Relaxed surfaces of ScTiP (Pnma)

Miller indices refer to the conventional cell with roughly a = 6.8 Å, b = 3.6 Å, c = 8.1 Å. A slab's termination, or an adsorbate's site, needn't be the most stable one. Unless it was free, the lattice is the bulk crystal's, which may come from another functional.

A (101) slab (8 P, 8 Sc and 8 Ti atoms), relaxed in r2SCAN+rVV10:
24
Lattice="3.6448 0 0 0 10.5271 0 0 0 24.0586" pbc="T T F"
P 0.911 1.921 7.525
Sc 2.734 0.031 7.614
Sc 0.911 4.728 8.001
Ti 2.734 7.258 8.392
P 0.911 9.015 8.886
Ti 2.734 2.694 9.064
Ti 0.911 0.881 9.895
P 2.734 5.131 9.967
Ti 0.911 6.829 10.316
Sc 2.734 9.301 10.951
Sc 0.911 3.695 11.399
P 2.734 1.609 11.484
P 0.911 8.121 12.575
Sc 2.734 6.035 12.66
Sc 0.911 0.429 13.107
Ti 2.734 2.901 13.743
P 0.911 4.6 14.092
Ti 2.734 8.849 14.163
Ti 0.911 7.037 14.994
P 2.734 0.716 15.173
Ti 0.911 2.473 15.667
Sc 2.734 5.003 16.058
Sc 0.911 9.7 16.444
P 2.734 7.81 16.533

A (112) slab (40 P, 40 Sc and 40 Ti atoms), relaxed in r2SCAN+rVV10:
120
Lattice="11.1402 0 0 5.266 14.2176 0 0 0 26.3046" pbc="T T F"
P 11.156 2.122 7.46
Ti 7.03 7.015 7.538
P 8.219 9.231 7.46
Ti 15.233 14.123 7.538
P 3.482 0.133 7.675
P 11.685 7.242 7.675
Sc 10.841 4.716 7.919
Sc 7.904 11.825 7.919
Sc 5.546 4.382 8.141
Ti 2.543 5.77 8.142
Sc 13.749 11.491 8.141
Ti 10.746 12.878 8.142
Ti 5.608 1.417 8.17
Sc 2.636 2.715 8.225
Ti 13.811 8.525 8.17
Sc 10.839 9.823 8.225
Sc 8.601 2.356 8.535
Sc 5.664 9.465 8.535
P 4.729 6.904 8.603
P 12.932 14.013 8.603
P 8.17 5.029 8.72
P 5.233 12.138 8.72
Ti 1.19 0.173 8.769
Ti 9.393 7.282 8.769
Ti 11.14 2.238 9.991
P 12.431 4.427 9.984
Ti 8.203 9.347 9.991
P 9.494 11.536 9.984
P 4.61 2.599 10.138
P 12.813 9.708 10.138
Sc 11.965 7.089 10.361
Sc 9.028 14.198 10.361
Sc 6.721 6.681 10.498
Sc 14.925 13.79 10.498
Ti 6.655 1.025 10.588
Ti 6.847 3.715 10.646
Ti 3.718 8.133 10.588
Ti 15.051 10.824 10.646
Sc 3.87 5.131 10.734
Sc 12.073 12.24 10.734
Sc 9.766 4.734 10.953
Sc 6.829 11.843 10.953
P 8.869 2.116 11.205
P 5.932 9.225 11.205
P 1.101 0.274 11.321
Ti 2.34 2.476 11.318
P 9.304 7.383 11.321
Ti 10.543 9.585 11.318
Ti 12.365 4.612 12.5
P 13.634 6.811 12.465
Ti 9.428 11.72 12.5
P 10.697 13.92 12.465
P 5.834 4.964 12.612
P 14.037 12.072 12.612
Sc 4.933 2.35 12.847
Sc 13.137 9.459 12.847
Sc 10.858 1.957 13.06
Ti 7.861 3.394 13.14
Sc 7.921 9.065 13.06
Ti 4.924 10.503 13.14
Sc 7.989 0.38 13.244
Ti 8.049 6.052 13.165
Sc 5.052 7.489 13.244
Ti 5.112 13.161 13.165
Sc 10.977 7.096 13.457
Sc 8.04 14.205 13.457
P 10.076 4.482 13.692
P 7.139 11.591 13.692
P 2.276 2.635 13.839
Ti 3.545 4.834 13.805
P 10.479 9.744 13.839
Ti 11.748 11.943 13.805
P 6.606 2.063 14.984
Ti 13.57 6.97 14.986
P 3.669 9.172 14.984
Ti 10.633 14.078 14.986
P 9.978 0.221 15.099
P 7.041 7.33 15.099
Sc 6.144 4.712 15.351
Sc 14.347 11.82 15.351
Sc 12.04 4.315 15.571
Sc 9.103 11.424 15.571
Ti 1.052 1.312 15.717
Ti 9.063 5.731 15.659
Ti 9.255 8.421 15.717
Ti 6.126 12.84 15.659
Sc 9.189 2.764 15.807
Sc 6.252 9.873 15.807
Sc 3.945 2.357 15.944
Sc 12.148 9.466 15.944
P 11.3 6.847 16.166
P 8.363 13.956 16.166
Ti 7.707 0.099 16.314
P 3.479 5.018 16.321
Ti 4.77 7.207 16.314
P 11.682 12.127 16.321
Ti 6.517 2.164 17.535
Ti 3.58 9.273 17.535
P 7.74 4.417 17.584
P 4.803 11.526 17.584
P 11.181 2.542 17.702
P 8.244 9.651 17.702
Sc 7.309 7.09 17.769
Sc 15.512 14.199 17.769
Ti 2.099 0.92 18.135
Sc 13.274 6.731 18.08
Ti 10.302 8.029 18.135
Sc 10.337 13.84 18.08
Ti 2.227 3.676 18.163
Sc 10.364 5.063 18.164
Ti 10.43 10.785 18.163
Sc 7.427 12.172 18.164
Sc 5.069 4.73 18.386
Sc 13.272 11.838 18.386
P 4.226 2.204 18.629
P 12.429 9.313 18.629
P 7.691 0.215 18.845
Ti 8.881 2.431 18.767
P 4.754 7.324 18.845
Ti 5.943 9.54 18.767

A (210) slab (40 P, 40 Sc and 40 Ti atoms), relaxed in r2SCAN+rVV10:
120
Lattice="12.7846 0 0 2.6851 12.5199 0 0 0 26.1092" pbc="T T F"
P 4.178 2.018 7.503
P 9.253 3.673 7.497
P 11.913 8.278 7.503
P 4.203 9.933 7.497
Sc 6.501 3.423 7.796
Sc 11.11 5.632 7.81
Sc 14.236 9.683 7.796
Sc 6.06 11.892 7.81
Ti 6.141 0.427 8.124
Ti 8.651 1.292 8.112
Ti 1.718 1.946 8.112
Ti 8.1 5.909 8.113
Ti 13.876 6.687 8.124
Ti 3.601 7.552 8.112
Ti 9.453 8.206 8.112
Ti 3.05 12.169 8.113
Sc 11.435 2.41 8.574
P 13.467 4.234 8.641
Sc 3.413 4.418 8.57
P 5.62 6.028 8.642
Sc 6.385 8.67 8.574
P 8.418 10.494 8.641
Sc 11.148 10.678 8.57
P 13.355 12.288 8.642
P 2.113 0.266 9.957
P 7.1 2.017 9.967
P 9.848 6.526 9.957
P 2.05 8.277 9.967
Sc 4.347 1.811 10.196
Sc 9.07 3.879 10.19
Sc 12.082 8.071 10.196
Sc 4.021 10.139 10.19
Ti 6.01 4.297 10.534
Ti 11.855 4.98 10.536
Ti 13.744 10.557 10.534
Ti 6.805 11.24 10.536
Ti 12.45 0.313 10.564
Ti 1.57 5.876 10.571
Ti 7.4 6.573 10.564
Ti 9.305 12.136 10.571
Sc 9.389 0.728 10.963
Sc 1.334 2.781 10.961
Sc 4.339 6.988 10.963
Sc 9.068 9.041 10.961
P 11.364 2.58 11.213
P 3.56 4.332 11.216
P 6.314 8.84 11.213
P 11.295 10.592 11.216
P 5.014 0.327 12.42
P 7.755 4.857 12.416
P 12.749 6.587 12.42
P 2.705 11.116 12.416
Sc 2.259 0.13 12.656
Sc 6.983 2.195 12.655
Sc 9.994 6.39 12.656
Sc 1.933 8.455 12.655
Ti 3.921 2.598 13.035
Ti 9.75 3.302 13.032
Ti 11.656 8.858 13.035
Ti 4.701 9.562 13.032
Ti 12.269 4.188 13.077
Ti 5.314 4.893 13.074
Ti 7.22 10.448 13.077
Ti 13.049 11.153 13.074
Sc 12.026 1.101 13.453
Sc 2.252 5.296 13.454
Sc 6.976 7.361 13.453
Sc 9.987 11.556 13.454
P 9.271 0.903 13.689
P 1.48 2.634 13.693
P 4.221 7.163 13.689
P 9.215 8.894 13.693
P 5.675 3.158 14.893
P 10.656 4.911 14.896
P 13.41 9.418 14.893
P 5.606 11.171 14.896
Sc 4.896 0.503 15.146
Sc 7.901 4.71 15.148
Sc 12.631 6.763 15.146
Sc 2.852 10.97 15.148
Ti 1.835 0.918 15.545
Ti 7.665 1.614 15.538
Ti 9.57 7.178 15.545
Ti 2.615 7.874 15.538
Ti 10.165 2.511 15.573
Ti 3.226 3.193 15.575
Ti 5.115 8.771 15.573
Ti 10.96 9.453 15.575
Sc 12.949 3.611 15.919
Sc 4.888 5.679 15.913
Sc 7.9 9.871 15.919
Sc 12.623 11.939 15.913
P 2.136 5.473 16.143
P 9.87 11.733 16.143
P 12.171 0.964 16.152
P 7.122 7.224 16.152
P 3.615 1.462 17.467
Sc 5.822 3.073 17.539
P 8.552 3.257 17.468
Sc 10.585 5.08 17.535
P 11.35 7.722 17.467
Sc 13.557 9.333 17.539
P 3.503 9.517 17.468
Sc 5.535 11.34 17.535
Ti 8.144 0.803 17.985
Ti 1.135 1.581 17.996
Ti 7.517 5.545 17.997
Ti 13.369 6.199 17.997
Ti 3.094 7.063 17.985
Ti 8.87 7.841 17.996
Ti 15.252 11.804 17.997
Ti 8.319 12.459 17.997
Sc 10.909 1.858 18.299
Sc 2.734 4.067 18.313
Sc 5.86 8.118 18.299
Sc 10.469 10.327 18.313
P 12.767 3.817 18.612
P 5.057 5.473 18.607
P 7.717 10.077 18.612
P 12.792 11.732 18.607

A (102) slab (32 P, 32 Sc and 32 Ti atoms), relaxed in r2SCAN+rVV10 with the first 38 atoms held:
96
Lattice="3.6448 0 0 0 31.5407 0 0 0 28.2607" pbc="T T F"
Sc 2.734 6.605 11.789
Sc 2.734 22.375 11.789
Ti 2.734 15.435 12.245
Ti 2.734 31.205 12.245
Sc 2.734 2.984 12.337
Sc 2.734 18.755 12.337
P 0.911 4.974 12.989
P 2.734 12.907 12.956
P 0.911 20.744 12.989
P 2.734 28.677 12.956
P 0.911 1.155 13.191
P 2.734 9.088 13.158
P 0.911 16.926 13.191
P 2.734 24.859 13.158
Sc 0.911 11.078 13.81
Sc 0.911 26.848 13.81
Ti 0.911 14.398 13.902
Ti 0.911 30.168 13.902
Sc 0.911 7.457 14.359
Sc 0.911 23.228 14.359
Ti 2.734 5.099 14.747
Ti 2.734 20.87 14.747
Ti 0.911 3.137 14.855
Ti 0.911 18.907 14.855
Sc 2.734 0.779 15.243
Sc 2.734 16.549 15.243
Ti 2.734 9.609 15.699
Ti 2.734 25.379 15.699
Sc 2.734 12.928 15.792
Sc 2.734 28.699 15.792
P 2.734 7.081 16.41
P 0.911 14.918 16.444
P 2.734 22.851 16.41
P 0.911 30.689 16.444
P 2.734 3.262 16.612
P 0.911 11.099 16.646
P 2.734 19.032 16.612
P 0.911 26.87 16.646
Sc 0.911 3.29 7.574
Sc 0.911 19.06 7.574
Ti 2.734 0.947 7.836
Ti 2.734 16.717 7.836
Ti 0.911 14.786 7.906
Ti 0.911 30.556 7.906
Sc 2.734 12.432 8.481
Sc 2.734 28.202 8.481
Ti 2.734 5.497 8.718
Ti 2.734 21.268 8.718
Sc 2.734 8.827 9.029
Sc 2.734 24.597 9.029
P 2.734 2.964 9.529
P 0.911 10.764 9.519
P 2.734 18.734 9.529
P 0.911 26.534 9.519
P 2.734 14.95 9.697
P 2.734 30.72 9.697
P 0.911 6.992 9.754
P 0.911 22.762 9.754
Sc 0.911 1.136 10.331
Sc 0.911 16.906 10.331
Ti 0.911 4.471 10.413
Ti 0.911 20.242 10.413
Sc 0.911 13.291 10.891
Sc 0.911 29.062 10.891
Ti 2.734 10.947 11.263
Ti 2.734 26.717 11.263
Ti 0.911 8.962 11.407
Ti 0.911 24.733 11.407
Sc 0.911 5.26 17.196
Sc 0.911 21.03 17.196
Ti 0.911 8.561 17.331
Ti 0.911 24.331 17.331
Sc 0.911 1.634 17.808
Sc 0.911 17.404 17.808
Ti 2.734 15.065 18.153
Ti 2.734 30.835 18.153
Ti 0.911 13.054 18.348
Ti 0.911 28.824 18.348
Sc 2.734 10.636 18.861
Sc 2.734 26.407 18.861
Ti 2.734 3.752 19.16
Ti 2.734 19.523 19.16
Sc 2.734 7.106 19.417
Sc 2.734 22.877 19.417
P 0.911 8.986 19.742
P 0.911 24.756 19.742
P 2.734 1.252 19.841
P 2.734 17.022 19.841
P 0.911 5.19 19.898
P 0.911 20.96 19.898
P 2.734 13.314 20.028
P 2.734 29.084 20.028
Sc 0.911 15.15 20.576
Sc 0.911 30.921 20.576
Ti 0.911 2.717 20.828
Ti 0.911 18.487 20.828

A (212) slab (40 P, 40 Sc and 40 Ti atoms), relaxed in r2SCAN+rVV10:
120
Lattice="10.5271 0 0 1.7868 17.8793 0 0 0 25.473" pbc="T T F"
P 7.688 1.017 7.641
P 3.318 9.957 7.641
Sc 6.259 3.272 7.652
Sc 1.889 12.211 7.652
Ti 5.308 0.551 8.335
Ti 9.356 2.882 8.33
Sc 3.079 7.341 8.29
Ti 11.465 9.49 8.335
Ti 4.986 11.822 8.33
Sc 9.236 16.281 8.29
P 4.149 4.848 8.415
P 10.306 13.788 8.415
P 10.929 7.06 8.542
P 6.559 15.999 8.542
Ti 3.469 2.434 8.744
Ti 9.626 11.374 8.744
Ti 9.832 0.214 8.799
Ti 5.462 9.154 8.799
Sc 1.366 4.596 8.97
Sc 7.523 13.535 8.97
P 1.044 1.883 9.416
P 7.201 10.823 9.416
Sc 6.199 6.288 9.587
Sc 8.725 8.532 9.591
Sc 1.829 15.228 9.587
Sc 4.355 17.472 9.591
P 7.636 3.969 9.748
P 3.266 12.909 9.748
Ti 9.387 5.728 10.199
Ti 5.017 14.668 10.199
Sc 7.396 1.325 10.329
Sc 3.026 10.264 10.329
Ti 5.233 3.46 10.395
Ti 11.39 12.4 10.395
P 4.169 7.82 10.617
P 10.326 16.759 10.617
P 4.571 1.049 10.689
P 10.728 9.988 10.689
Ti 9.86 3.124 10.849
Ti 3.438 5.393 10.839
Ti 5.49 12.064 10.849
Ti 9.595 14.333 10.839
Sc 1.366 7.549 11.013
Sc 7.523 16.489 11.013
P 1.011 4.864 11.597
P 7.168 13.804 11.597
Sc 0.122 0.315 11.668
Sc 2.463 2.556 11.673
P 7.719 6.963 11.732
Sc 6.279 9.255 11.668
Sc 8.62 11.496 11.673
P 3.349 15.903 11.732
Sc 7.385 4.297 12.396
Sc 3.015 13.236 12.396
Ti 5.28 6.434 12.498
Ti 9.419 8.709 12.519
Ti 11.437 15.374 12.498
Ti 5.048 17.649 12.519
P 8.557 1.854 12.71
P 4.186 10.794 12.71
P 4.554 4.02 12.763
P 10.711 12.959 12.763
Ti 9.849 6.104 12.954
Ti 3.46 8.38 12.975
Ti 5.479 15.044 12.954
Ti 9.617 17.319 12.975
Sc 5.725 1.577 13.077
Sc 1.355 10.517 13.077
P 1.021 7.85 13.741
P 7.178 16.79 13.741
Sc 10.647 3.318 13.8
Sc 2.462 5.559 13.805
Sc 6.277 12.257 13.8
Sc 8.619 14.499 13.805
P 1.573 1.01 13.876
P 7.73 9.949 13.876
Sc 7.374 7.264 14.46
Sc 3.004 16.204 14.46
Ti 9.672 0.481 14.634
Ti 3.25 2.75 14.624
Ti 5.302 9.42 14.634
Ti 9.407 11.69 14.624
P 8.539 4.825 14.784
P 4.169 13.765 14.784
P 4.571 6.994 14.856
P 10.728 15.934 14.856
Ti 7.878 2.414 15.078
Sc 5.714 4.549 15.144
Ti 3.507 11.354 15.078
Sc 11.871 13.489 15.144
Ti 3.723 0.146 15.274
Ti 9.88 9.085 15.274
P 5.474 1.905 15.725
P 1.104 10.844 15.725
Sc 10.542 6.282 15.882
Sc 2.541 8.525 15.886
Sc 6.172 15.221 15.882
Sc 8.698 17.465 15.886
P 1.539 3.99 16.057
P 7.696 12.93 16.057
Sc 1.217 1.278 16.503
Sc 7.374 10.218 16.503
Ti 9.642 3.44 16.729
Ti 3.278 5.66 16.674
Ti 5.271 12.379 16.729
Ti 9.435 14.6 16.674
P 8.338 7.754 16.931
P 3.968 16.694 16.931
P 8.961 1.026 17.057
Ti 3.754 2.991 17.143
Ti 7.802 5.323 17.138
P 4.591 9.965 17.057
Ti 9.911 11.931 17.143
Ti 3.432 14.263 17.138
Sc 5.661 7.473 17.183
Sc 11.818 16.412 17.183
Sc 6.851 2.602 17.821
P 5.422 4.856 17.832
Sc 2.481 11.542 17.821
P 11.579 13.796 17.832

A (211) slab (40 P, 40 Sc and 40 Ti atoms), relaxed in r2SCAN+rVV10:
120
Lattice="11.1402 0 0 -1.889 15.0433 0 0 0 27.0443" pbc="T T F"
Ti 4.314 13.913 7.588
Ti 5.313 11.403 7.854
Sc 2.064 1.104 8.495
P 6.476 3.139 8.524
Sc 6.742 8.629 8.501
P -0.077 10.604 8.537
P 8.633 6.699 8.624
P 2.049 14.227 8.595
Ti 6.375 5.627 8.706
Ti -0.198 13.125 8.685
Sc 7.983 0.967 8.92
Sc 8.973 4.072 8.892
Ti 4.044 6.915 8.944
Sc 1.481 8.423 8.917
Sc 2.443 11.592 8.87
Ti 8.693 14.466 8.943
P 10.648 1.939 9.006
P 4.115 9.439 8.986
P 6.442 13.285 8.981
P 1.814 5.684 9.06
Sc 8.425 11.391 9.198
Sc 3.877 3.897 9.259
Ti 5.048 1.225 9.652
Ti 9.658 8.768 9.716
Ti -0.422 6.322 10.021
Ti 4.203 13.799 10.086
Sc 0.898 3.676 10.668
Sc 5.525 11.17 10.743
P 2.852 1.781 10.895
P 5.144 5.572 10.9
P 7.484 9.292 10.934
P -1.397 13.081 10.893
Ti 0.555 0.564 11.02
Ti 5.183 8.091 11.015
Sc 6.824 3.443 11.181
Sc 7.767 6.552 11.187
Sc 0.291 10.96 11.191
Sc 1.244 14.074 11.165
Ti 9.39 1.915 11.257
Ti 2.869 9.422 11.259
P 7.076 0.696 11.393
P 9.501 4.462 11.434
P 0.558 8.207 11.398
P 2.941 11.962 11.449
Sc 2.564 6.352 11.568
Sc 7.17 13.872 11.565
Ti 3.874 3.728 12.195
Ti 8.492 11.244 12.189
Ti 4.885 1.271 12.449
Ti 9.515 8.796 12.483
Sc -0.305 6.163 13.121
Sc 4.32 13.682 13.132
P 10.442 0.551 13.233
P 3.932 8.078 13.228
P 1.653 4.293 13.256
P 6.281 11.82 13.279
Ti 10.512 3.083 13.395
Ti 3.984 10.602 13.408
Sc 1.954 1.546 13.512
Sc 5.619 5.957 13.532
Sc 6.569 9.063 13.512
Sc -0.906 13.475 13.532
Ti 8.204 4.418 13.636
Ti 1.676 11.937 13.65
P 5.908 3.2 13.766
P 8.257 6.942 13.816
P -0.605 10.728 13.788
P 1.746 14.469 13.812
Sc 7.868 1.338 13.912
Sc 1.353 8.857 13.923
Ti 2.673 6.224 14.562
Ti 7.303 13.749 14.596
Ti 8.314 11.292 14.85
Ti 3.696 3.776 14.856
Sc 5.018 1.148 15.479
Sc 9.624 8.668 15.476
P 9.247 3.058 15.595
P 0.49 6.813 15.646
P 2.687 10.558 15.611
P 5.112 14.324 15.651
Ti 9.32 5.599 15.786
Ti 2.798 13.105 15.787
Sc 10.944 0.946 15.88
Sc 0.757 4.061 15.853
Sc 4.421 8.468 15.857
Sc 5.364 11.578 15.863
Ti 7.006 6.93 16.029
Ti 0.493 14.456 16.025
P 4.704 5.728 16.11
P 7.044 9.448 16.145
P 9.336 13.24 16.149
P 2.445 1.939 16.151
Sc 6.663 3.851 16.302
Sc 0.15 11.344 16.376
Ti 7.986 1.222 16.958
Ti 1.47 8.698 17.023
Ti 2.53 6.252 17.328
Ti 7.14 13.795 17.392
Sc 3.763 3.629 17.846
Sc 8.312 11.123 17.785
P -0.766 9.336 17.984
P 1.541 13.081 18.038
Ti 3.495 0.555 18.101
P 5.746 1.736 18.062
P 8.073 5.581 18.058
Sc -0.433 6.597 18.127
Ti 8.144 8.106 18.101
Sc 4.206 14.054 18.124
Sc 9.745 3.428 18.175
Sc 3.215 10.948 18.152
Ti 5.813 9.393 18.338
P 10.139 0.793 18.449
Ti 1.246 1.895 18.359
P 3.555 8.321 18.42
P 1.125 4.417 18.507
Sc 5.446 6.391 18.543
P 5.712 11.881 18.521
Sc -1.016 13.916 18.549
Ti 6.875 3.617 19.191
Ti 7.874 1.107 19.456

A (103) slab (24 P, 24 Sc and 24 Ti atoms), relaxed in r2SCAN+rVV10:
72
Lattice="3.6448 0 0 0 21.8711 0 0 0 29.0286" pbc="T T F"
Ti 2.734 5.289 7.565
P 2.734 20.814 7.632
P 2.734 2.709 8.081
Ti 0.911 14.565 8.118
Sc 0.911 0.748 8.251
Sc 2.734 8.497 8.323
Sc 2.734 12.159 8.33
Sc 0.911 19.075 8.337
Ti 2.734 16.493 8.358
P 0.911 6.57 8.79
Ti 0.911 4.006 9.037
P 0.911 10.345 9.106
P 2.734 14.443 9.906
Ti 2.734 20.862 10.081
P 2.734 18.251 10.322
Sc 2.734 2.217 10.742
Sc 2.734 5.893 10.728
Ti 0.911 8.29 10.704
Sc 0.911 12.641 10.847
Sc 0.911 16.301 10.82
Ti 2.734 10.265 10.86
P 0.911 0.301 11.211
Ti 0.911 19.546 11.508
P 0.911 4.09 11.622
P 2.734 8.152 12.455
Ti 2.734 14.554 12.505
P 2.734 11.945 12.835
Sc 2.734 17.806 13.117
Ti 0.911 2 13.192
Sc 2.734 21.475 13.201
Ti 2.734 3.962 13.392
Sc 0.911 6.341 13.386
Sc 0.911 10.012 13.398
P 0.911 15.874 13.665
Ti 0.911 13.268 13.983
P 0.911 19.666 14.089
P 2.734 1.856 14.94
Ti 2.734 8.254 15.046
P 2.734 5.649 15.363
Sc 2.734 11.511 15.63
Sc 2.734 15.181 15.643
Ti 0.911 17.56 15.637
Sc 0.911 0.048 15.827
Ti 2.734 19.523 15.837
Sc 0.911 3.716 15.911
P 0.911 9.577 16.193
Ti 0.911 6.969 16.524
P 0.911 13.371 16.574
P 2.734 17.433 17.407
Ti 2.734 1.976 17.521
P 2.734 21.222 17.818
Sc 2.734 5.221 18.209
Sc 2.734 8.882 18.181
Ti 0.911 11.257 18.168
Ti 2.734 13.233 18.325
Sc 0.911 15.629 18.3
Sc 0.911 19.306 18.287
P 0.911 3.272 18.707
Ti 0.911 0.661 18.947
P 0.911 7.08 19.122
P 2.734 11.178 19.923
Ti 2.734 17.517 19.992
P 2.734 14.953 20.239
Sc 2.734 2.448 20.692
Ti 0.911 5.03 20.671
Sc 0.911 9.364 20.699
Sc 0.911 13.025 20.705
Sc 2.734 20.775 20.778
Ti 2.734 6.958 20.911
P 0.911 18.814 20.947
P 0.911 0.709 21.396
Ti 0.911 16.234 21.464

A (102) slab (32 P, 32 Sc and 32 Ti atoms), relaxed in r2SCAN+rVV10:
96
Lattice="3.6448 0 0 0 31.5407 0 0 0 29.6015" pbc="T T F"
Sc 0.911 29.006 7.576
Ti 2.734 26.662 7.836
Ti 0.911 24.73 7.904
Sc 2.734 22.373 8.477
Ti 2.734 31.215 8.731
Ti 2.734 15.463 8.785
Sc 2.734 3.057 9.048
Sc 2.734 18.748 9.024
P 0.911 20.707 9.516
P 2.734 28.677 9.53
P 0.911 4.873 9.595
P 2.734 12.986 9.691
P 2.734 24.893 9.696
P 0.911 1.178 9.761
P 2.734 9.194 9.835
P 0.911 16.92 9.788
Sc 0.911 11.075 10.164
Sc 0.911 26.852 10.332
Ti 0.911 14.42 10.432
Ti 0.911 30.186 10.412
Sc 0.911 7.542 10.717
Sc 0.911 23.24 10.891
Ti 2.734 5.118 11.269
Ti 2.734 20.898 11.264
Ti 0.911 18.92 11.407
Ti 0.911 3.113 11.48
Sc 2.734 0.77 11.807
Sc 2.734 16.548 11.805
Ti 2.734 9.618 12.248
Ti 2.734 25.39 12.244
Sc 2.734 28.69 12.35
Sc 2.734 12.914 12.398
P 2.734 7.092 12.919
P 0.911 14.899 12.972
P 2.734 22.86 12.962
P 0.911 30.672 12.981
P 2.734 3.281 13.202
P 0.911 11.093 13.155
P 2.734 19.053 13.16
P 0.911 26.867 13.197
Sc 0.911 5.273 13.828
Sc 0.911 21.036 13.814
Ti 0.911 8.559 13.876
Ti 0.911 24.342 13.9
Sc 0.911 1.63 14.363
Sc 0.911 17.405 14.355
Ti 2.734 15.047 14.738
Ti 2.734 30.813 14.742
Ti 0.911 13.082 14.859
Ti 0.911 28.847 14.863
Sc 2.734 10.724 15.239
Sc 2.734 26.49 15.246
Ti 2.734 3.795 15.726
Ti 2.734 19.553 15.701
Sc 2.734 7.081 15.774
Sc 2.734 22.859 15.786
P 2.734 1.261 16.447
P 0.911 9.073 16.4
P 2.734 17.028 16.404
P 0.911 24.842 16.441
P 2.734 13.223 16.621
P 0.911 21.035 16.639
P 2.734 28.995 16.629
P 0.911 5.262 16.683
Sc 0.911 30.981 17.203
Sc 0.911 15.205 17.252
Ti 0.911 2.736 17.354
Ti 0.911 18.505 17.357
Sc 0.911 11.584 17.795
Sc 0.911 27.347 17.796
Ti 2.734 9.241 18.122
Ti 2.734 24.975 18.194
Ti 0.911 7.236 18.333
Ti 0.911 22.997 18.337
Sc 2.734 20.655 18.71
Sc 2.734 4.812 18.885
Ti 2.734 13.709 19.189
Ti 2.734 29.474 19.169
Sc 2.734 17.043 19.269
Sc 2.734 1.279 19.438
P 0.911 3.16 19.767
P 2.734 11.177 19.841
P 2.734 26.974 19.813
P 0.911 19.001 19.906
P 0.911 30.909 19.911
P 2.734 7.482 20.007
P 0.911 15.218 20.072
P 2.734 23.188 20.085
Sc 0.911 9.297 20.554
Sc 0.911 25.147 20.576
Ti 0.911 28.431 20.816
Ti 0.911 12.68 20.87
Sc 0.911 21.522 21.124
Ti 2.734 19.165 21.697
Ti 0.911 17.234 21.765
Sc 2.734 14.889 22.025

A (001) slab (16 P, 16 Sc and 16 Ti atoms), relaxed in r2SCAN+rVV10 with the first 20 atoms held:
48
Lattice="3.6448 0 0 0 13.5465 0 0 0 29.6109" pbc="T T F"
P 2.734 1.746 11.668
P 2.734 8.52 11.668
Ti 2.734 4.284 12.346
Ti 2.734 11.057 12.346
Ti 0.911 2.546 13.242
Ti 0.911 9.319 13.242
P 0.911 5.083 13.92
P 0.911 11.857 13.92
Sc 2.734 0.319 14.118
Sc 2.734 7.092 14.118
Sc 2.734 3.713 15.493
Sc 2.734 10.486 15.493
P 0.911 1.698 15.694
P 0.911 8.471 15.694
Ti 0.911 5.939 16.361
Ti 0.911 12.712 16.361
Ti 2.734 0.909 17.27
Ti 2.734 7.683 17.27
P 2.734 5.151 17.937
P 2.734 11.924 17.937
Sc 2.734 3.561 7.551
Sc 2.734 10.334 7.551
P 0.911 1.753 7.857
P 0.911 8.526 7.857
Ti 0.911 5.907 8.197
Ti 0.911 12.68 8.197
Ti 2.734 0.878 9.234
Ti 2.734 7.652 9.234
P 2.734 5.142 9.847
P 2.734 11.916 9.847
Sc 0.911 3.159 10.165
Sc 0.911 9.933 10.165
Sc 0.911 6.502 11.449
Sc 0.911 13.275 11.449
Sc 0.911 3.126 18.154
Sc 0.911 9.899 18.154
Sc 0.911 6.579 19.442
Sc 0.911 13.353 19.442
P 2.734 1.783 19.755
P 2.734 8.556 19.755
Ti 2.734 4.294 20.378
Ti 2.734 11.067 20.378
Ti 0.911 2.549 21.409
Ti 0.911 9.323 21.409
P 0.911 5.171 21.748
P 0.911 11.945 21.748
Sc 2.734 0.204 22.059
Sc 2.734 6.977 22.059

A (010) slab (24 P, 24 Sc and 24 Ti atoms), relaxed in r2SCAN+rVV10:
72
Lattice="10.5028 0 0 -1.791 10.3736 0 0 0 24.012" pbc="T T F"
Ti 4.313 4.298 7.432
Ti 8.751 4.988 7.429
Ti 8.669 9.484 7.432
Ti 2.604 10.175 7.429
P 1.976 0.585 7.513
Sc 8.155 1.441 7.521
P 5.485 2.041 7.516
Sc 0.923 3.111 7.499
P 6.332 5.772 7.513
Sc 2.008 6.628 7.521
P -0.662 7.228 7.516
Sc 5.279 8.298 7.499
P 9.343 3.192 9.191
P 2.446 4.586 9.188
P 3.196 8.379 9.191
P 6.802 9.773 9.188
Ti 6.148 0.36 9.292
Ti 0.201 0.948 9.276
Sc 3.4 1.966 9.293
Sc 6.603 3.691 9.292
Ti 0.001 5.547 9.292
Ti 4.557 6.135 9.276
Sc 7.756 7.153 9.293
Sc 0.456 8.878 9.292
P 1.929 0.556 11.113
Sc 8.262 1.522 11.082
P 5.469 2.006 11.115
Sc 0.981 3.222 11.091
Ti 4.139 4.225 11.1
Ti 8.705 4.805 11.102
P 6.285 5.743 11.113
Sc 2.116 6.709 11.082
P -0.678 7.193 11.115
Sc 5.337 8.409 11.091
Ti 8.495 9.412 11.1
Ti 2.558 9.992 11.102
Ti 6.153 0.382 12.91
Ti 0.217 0.962 12.912
Sc 3.375 1.965 12.921
P 9.39 3.181 12.897
Sc 6.596 3.665 12.93
P 2.427 4.631 12.899
Ti 0.007 5.568 12.91
Ti 4.573 6.148 12.912
Sc 7.731 7.151 12.921
P 3.243 8.368 12.897
Sc 0.449 8.852 12.93
P 6.783 9.817 12.899
Sc 8.256 1.495 14.72
Sc 0.956 3.221 14.719
Ti 4.154 4.239 14.736
Ti 8.71 4.827 14.72
Sc 2.109 6.682 14.72
Sc 5.312 8.407 14.719
Ti 8.51 9.426 14.736
Ti 2.563 10.013 14.72
P 1.91 0.601 14.824
P 5.516 1.995 14.821
P 6.266 5.788 14.824
P -0.631 7.181 14.821
Sc 3.432 2.076 16.513
P 9.374 3.146 16.496
Sc 6.704 3.746 16.491
P 2.38 4.602 16.499
Sc 7.788 7.263 16.513
P 3.227 8.332 16.496
Sc 0.557 8.932 16.491
P 6.736 9.789 16.499
Ti 6.108 0.199 16.584
Ti 0.043 0.889 16.58
Ti -0.039 5.386 16.584
Ti 4.398 6.076 16.58
